Relaxed structures from a DFT study of NH2 adsorbed on Ru(10-11)

They can include metastable forms and reference structures, such as a clean host or a free molecule. Learned potentials proposed many of the starting structures, and made any amorphous part.

A slab (H2NRu56), relaxed in rev-vdW-DF2 with the first 28 atoms held:
59
Lattice="9.7555 0 0 -4.8777 9.4871 0 0 0 22.5" pbc="T T F"
Ru 3.493 0 6
Ru 8.371 1.355 6
Ru 3.493 2.711 6
Ru -1.385 4.066 6
Ru 3.493 5.421 6
Ru -1.385 6.777 6
Ru 3.493 8.132 6
Ru 0.866 0 6.343
Ru 5.743 1.355 6.343
Ru 0.866 2.711 6.343
Ru 5.744 4.066 6.343
Ru 0.866 5.421 6.343
Ru 5.744 6.777 6.343
Ru 0.866 8.132 6.343
Ru 7.241 0 8.058
Ru 2.363 1.355 8.058
Ru 7.241 2.711 8.058
Ru 2.363 4.066 8.058
Ru -2.515 5.421 8.058
Ru 2.363 6.777 8.058
Ru -2.515 8.132 8.058
Ru 4.614 0 8.401
Ru -0.264 1.355 8.401
Ru 4.614 2.711 8.401
Ru -0.264 4.066 8.401
Ru 4.614 5.421 8.401
Ru -0.264 6.777 8.401
Ru 4.614 8.132 8.401
Ru 6.103 1.363 10.148
Ru 1.236 0.007 10.164
Ru 1.237 2.721 10.164
Ru 6.107 4.072 10.154
Ru 1.225 5.426 10.15
Ru 6.102 6.788 10.152
Ru 1.23 8.143 10.153
Ru 8.361 0.002 10.478
Ru 3.474 1.36 10.489
Ru -1.395 2.721 10.476
Ru 3.477 4.069 10.485
Ru -1.402 5.434 10.486
Ru 3.476 6.777 10.486
Ru -1.401 8.14 10.485
Ru 5.033 0.001 12.137
Ru 0.096 1.364 12.123
Ru 5.032 2.722 12.136
Ru 0.137 4.07 12.139
Ru 5.018 5.422 12.144
Ru 0.141 6.791 12.143
Ru 5.016 8.141 12.14
Ru 7.225 1.363 12.425
Ru 7.234 4.074 12.432
Ru 2.345 5.423 12.423
Ru -2.532 6.788 12.426
Ru 2.357 8.138 12.431
Ru 2.357 2.763 12.513
Ru -2.519 9.453 12.508
N 2.566 1.362 14.047
H 3.477 1.359 14.515
H 1.82 1.363 14.748

A slab (H2NRu56), relaxed in rev-vdW-DF2 with the first 28 atoms held:
59
Lattice="9.7555 0 0 -4.8777 9.4871 0 0 0 22.5" pbc="T T F"
Ru 3.493 0 6
Ru 8.371 1.355 6
Ru 3.493 2.711 6
Ru -1.385 4.066 6
Ru 3.493 5.421 6
Ru -1.385 6.777 6
Ru 3.493 8.132 6
Ru 0.866 0 6.343
Ru 5.743 1.355 6.343
Ru 0.866 2.711 6.343
Ru 5.744 4.066 6.343
Ru 0.866 5.421 6.343
Ru 5.744 6.777 6.343
Ru 0.866 8.132 6.343
Ru 7.241 0 8.058
Ru 2.363 1.355 8.058
Ru 7.241 2.711 8.058
Ru 2.363 4.066 8.058
Ru -2.515 5.421 8.058
Ru 2.363 6.777 8.058
Ru -2.515 8.132 8.058
Ru 4.614 0 8.401
Ru -0.264 1.355 8.401
Ru 4.614 2.711 8.401
Ru -0.264 4.066 8.401
Ru 4.614 5.421 8.401
Ru -0.264 6.777 8.401
Ru 4.614 8.132 8.401
Ru 6.089 6.786 10.105
Ru 6.098 1.364 10.152
Ru 1.219 2.719 10.153
Ru 6.105 4.087 10.15
Ru 1.227 5.437 10.156
Ru 1.226 8.132 10.154
Ru -3.65 9.483 10.15
Ru 8.345 0.005 10.484
Ru 3.476 1.36 10.485
Ru 8.352 2.716 10.483
Ru 3.469 4.075 10.483
Ru -1.402 5.439 10.497
Ru 3.478 6.782 10.486
Ru -1.401 8.126 10.502
Ru 5.025 0.02 12.138
Ru 0.131 1.357 12.142
Ru 5.003 2.723 12.141
Ru 0.145 4.057 12.135
Ru 5.047 5.437 12.146
Ru 5.043 8.13 12.144
Ru 0.113 6.781 12.223
Ru 2.341 0.038 12.426
Ru 7.222 1.367 12.424
Ru 2.343 2.716 12.425
Ru 7.22 4.04 12.424
Ru 2.373 5.425 12.431
Ru 2.368 8.137 12.428
Ru -2.537 6.788 12.553
N -1.015 6.79 13.974
H -0.938 5.954 14.559
H -0.938 7.628 14.556
